Relaxed structures from a DFT study of Ta (Im-3m); under a constant hydrostatic pressure of 8 GPa, in tension along [100]

They can include metastable forms, forms that only their symmetry keeps from distorting, and reference structures, such as a clean host or a free molecule. Many lattices were held, and may come from another functional.

The crystal (Ta), relaxed in r2SCAN with its tensile strain held at 1% and its other strains free, under a hydrostatic pressure of 8 GPa:
{"group": "I4/mmm", "cell": {"a": 3.25, "c": 3.295}, "sites": [["Ta", "2a", 0, 0, 0]]}

The crystal (Ta), relaxed in r2SCAN with its tensile strain held at 2.5% and its other strains free, under a hydrostatic pressure of 8 GPa:
{"group": "I4/mmm", "cell": {"a": 3.233, "c": 3.344}, "sites": [["Ta", "2a", 0, 0, 0]]}

The crystal (Ta), relaxed in r2SCAN with its tensile strain held at 5% and its other strains free, under a hydrostatic pressure of 8 GPa:
{"group": "I4/mmm", "cell": {"a": 3.205, "c": 3.425}, "sites": [["Ta", "2a", 0, 0, 0]]}

The crystal (Ta), relaxed in r2SCAN with its tensile strain held at 7.5% and its other strains free, under a hydrostatic pressure of 8 GPa:
{"group": "I4/mmm", "cell": {"a": 3.177, "c": 3.507}, "sites": [["Ta", "2a", 0, 0, 0]]}

The crystal (Ta), relaxed in r2SCAN with its tensile strain held at 10% and its other strains free, under a hydrostatic pressure of 8 GPa:
{"group": "I4/mmm", "cell": {"a": 3.152, "c": 3.589}, "sites": [["Ta", "2a", 0, 0, 0]]}

The crystal (Ta), relaxed in r2SCAN with its tensile strain held at 12.5% and its other strains free, under a hydrostatic pressure of 8 GPa:
{"group": "I4/mmm", "cell": {"a": 3.126, "c": 3.67}, "sites": [["Ta", "2a", 0, 0, 0]]}

The crystal (Ta), relaxed in r2SCAN with its tensile strain held at 15% and its other strains free, under a hydrostatic pressure of 8 GPa:
{"group": "I4/mmm", "cell": {"a": 3.1, "c": 3.752}, "sites": [["Ta", "2a", 0, 0, 0]]}

The crystal (Ta), relaxed in r2SCAN with its tensile strain held at 17.5% and its other strains free, under a hydrostatic pressure of 8 GPa:
{"group": "I4/mmm", "cell": {"a": 3.074, "c": 3.833}, "sites": [["Ta", "2a", 0, 0, 0]]}

The crystal (Ta), relaxed in r2SCAN with its tensile strain held at 20% and its other strains free, under a hydrostatic pressure of 8 GPa:
{"group": "I4/mmm", "cell": {"a": 3.044, "c": 3.915}, "sites": [["Ta", "2a", 0, 0, 0]]}

The crystal (Ta), relaxed in r2SCAN with its tensile strain held at 18.75% and its other strains free, under a hydrostatic pressure of 8 GPa:
{"group": "I4/mmm", "cell": {"a": 3.059, "c": 3.874}, "sites": [["Ta", "2a", 0, 0, 0]]}

The crystal (Ta), relaxed in r2SCAN with its tensile strain held at 18.12% and its other strains free, under a hydrostatic pressure of 8 GPa:
{"group": "I4/mmm", "cell": {"a": 3.067, "c": 3.853}, "sites": [["Ta", "2a", 0, 0, 0]]}

The crystal (Ta), relaxed in r2SCAN with its tensile strain held at 16.5% and its other strains free, under a hydrostatic pressure of 8 GPa:
{"group": "I4/mmm", "cell": {"a": 3.085, "c": 3.801}, "sites": [["Ta", "2a", 0, 0, 0]]}

The crystal (Ta), relaxed in PBEsol with its tensile strain held at 1% and its other strains free, under a hydrostatic pressure of 8 GPa:
{"group": "I4/mmm", "cell": {"a": 3.229, "c": 3.274}, "sites": [["Ta", "2a", 0, 0, 0]]}

The crystal (Ta), relaxed in PBEsol with its tensile strain held at 2.5% and its other strains free, under a hydrostatic pressure of 8 GPa:
{"group": "I4/mmm", "cell": {"a": 3.212, "c": 3.322}, "sites": [["Ta", "2a", 0, 0, 0]]}

The crystal (Ta), relaxed in PBEsol with its tensile strain held at 5% and its other strains free, under a hydrostatic pressure of 8 GPa:
{"group": "I4/mmm", "cell": {"a": 3.185, "c": 3.403}, "sites": [["Ta", "2a", 0, 0, 0]]}

The crystal (Ta), relaxed in PBEsol with its tensile strain held at 7.5% and its other strains free, under a hydrostatic pressure of 8 GPa:
{"group": "I4/mmm", "cell": {"a": 3.158, "c": 3.484}, "sites": [["Ta", "2a", 0, 0, 0]]}

The crystal (Ta), relaxed in PBEsol with its tensile strain held at 10% and its other strains free, under a hydrostatic pressure of 8 GPa:
{"group": "I4/mmm", "cell": {"a": 3.133, "c": 3.565}, "sites": [["Ta", "2a", 0, 0, 0]]}

The crystal (Ta), relaxed in PBEsol with its tensile strain held at 12.5% and its other strains free, under a hydrostatic pressure of 8 GPa:
{"group": "I4/mmm", "cell": {"a": 3.107, "c": 3.646}, "sites": [["Ta", "2a", 0, 0, 0]]}

The crystal (Ta), relaxed in PBEsol with its tensile strain held at 15% and its other strains free, under a hydrostatic pressure of 8 GPa:
{"group": "I4/mmm", "cell": {"a": 3.082, "c": 3.727}, "sites": [["Ta", "2a", 0, 0, 0]]}

The crystal (Ta), relaxed in PBEsol with its tensile strain held at 20% and its other strains free, under a hydrostatic pressure of 8 GPa:
{"group": "I4/mmm", "cell": {"a": 3.026, "c": 3.889}, "sites": [["Ta", "2a", 0, 0, 0]]}

The crystal (Ta), relaxed in PBEsol with its tensile strain held at 18.75% and its other strains free, under a hydrostatic pressure of 8 GPa:
{"group": "I4/mmm", "cell": {"a": 3.041, "c": 3.849}, "sites": [["Ta", "2a", 0, 0, 0]]}

The crystal (Ta), relaxed in PBEsol with its tensile strain held at 16.65% and its other strains free, under a hydrostatic pressure of 8 GPa:
{"group": "I4/mmm", "cell": {"a": 3.064, "c": 3.781}, "sites": [["Ta", "2a", 0, 0, 0]]}

The crystal (Ta), relaxed in PBEsol with its tensile strain held at 17.5% and its other strains free, under a hydrostatic pressure of 8 GPa:
{"group": "I4/mmm", "cell": {"a": 3.055, "c": 3.808}, "sites": [["Ta", "2a", 0, 0, 0]]}

The crystal (Ta), relaxed in RPBE with its tensile strain held at 1% and its other strains free, under a hydrostatic pressure of 8 GPa:
{"group": "I4/mmm", "cell": {"a": 3.281, "c": 3.326}, "sites": [["Ta", "2a", 0, 0, 0]]}

The crystal (Ta), relaxed in RPBE with its tensile strain held at 2.5% and its other strains free, under a hydrostatic pressure of 8 GPa:
{"group": "I4/mmm", "cell": {"a": 3.264, "c": 3.376}, "sites": [["Ta", "2a", 0, 0, 0]]}

The crystal (Ta), relaxed in RPBE with its tensile strain held at 5% and its other strains free, under a hydrostatic pressure of 8 GPa:
{"group": "I4/mmm", "cell": {"a": 3.235, "c": 3.458}, "sites": [["Ta", "2a", 0, 0, 0]]}

The crystal (Ta), relaxed in RPBE with its tensile strain held at 7.5% and its other strains free, under a hydrostatic pressure of 8 GPa:
{"group": "I4/mmm", "cell": {"a": 3.207, "c": 3.541}, "sites": [["Ta", "2a", 0, 0, 0]]}

The crystal (Ta), relaxed in RPBE with its tensile strain held at 10% and its other strains free, under a hydrostatic pressure of 8 GPa:
{"group": "I4/mmm", "cell": {"a": 3.18, "c": 3.623}, "sites": [["Ta", "2a", 0, 0, 0]]}

The crystal (Ta), relaxed in RPBE with its tensile strain held at 12.5% and its other strains free, under a hydrostatic pressure of 8 GPa:
{"group": "I4/mmm", "cell": {"a": 3.154, "c": 3.705}, "sites": [["Ta", "2a", 0, 0, 0]]}

The crystal (Ta), relaxed in RPBE with its tensile strain held at 15% and its other strains free, under a hydrostatic pressure of 8 GPa:
{"group": "I4/mmm", "cell": {"a": 3.128, "c": 3.788}, "sites": [["Ta", "2a", 0, 0, 0]]}

The crystal (Ta), relaxed in RPBE with its tensile strain held at 17.5% and its other strains free, under a hydrostatic pressure of 8 GPa:
{"group": "I4/mmm", "cell": {"a": 3.101, "c": 3.87}, "sites": [["Ta", "2a", 0, 0, 0]]}

The crystal (Ta), relaxed in RPBE with its tensile strain held at 20% and its other strains free, under a hydrostatic pressure of 8 GPa:
{"group": "I4/mmm", "cell": {"a": 3.07, "c": 3.952}, "sites": [["Ta", "2a", 0, 0, 0]]}

The crystal (Ta), relaxed in RPBE with its tensile strain held at 18.75% and its other strains free, under a hydrostatic pressure of 8 GPa:
{"group": "I4/mmm", "cell": {"a": 3.085, "c": 3.911}, "sites": [["Ta", "2a", 0, 0, 0]]}

The crystal (Ta), relaxed in RPBE with its tensile strain held at 18.12% and its other strains free, under a hydrostatic pressure of 8 GPa:
{"group": "I4/mmm", "cell": {"a": 3.094, "c": 3.89}, "sites": [["Ta", "2a", 0, 0, 0]]}

The crystal (Ta), relaxed in RPBE with its tensile strain held at 16.56% and its other strains free, under a hydrostatic pressure of 8 GPa:
{"group": "I4/mmm", "cell": {"a": 3.111, "c": 3.839}, "sites": [["Ta", "2a", 0, 0, 0]]}
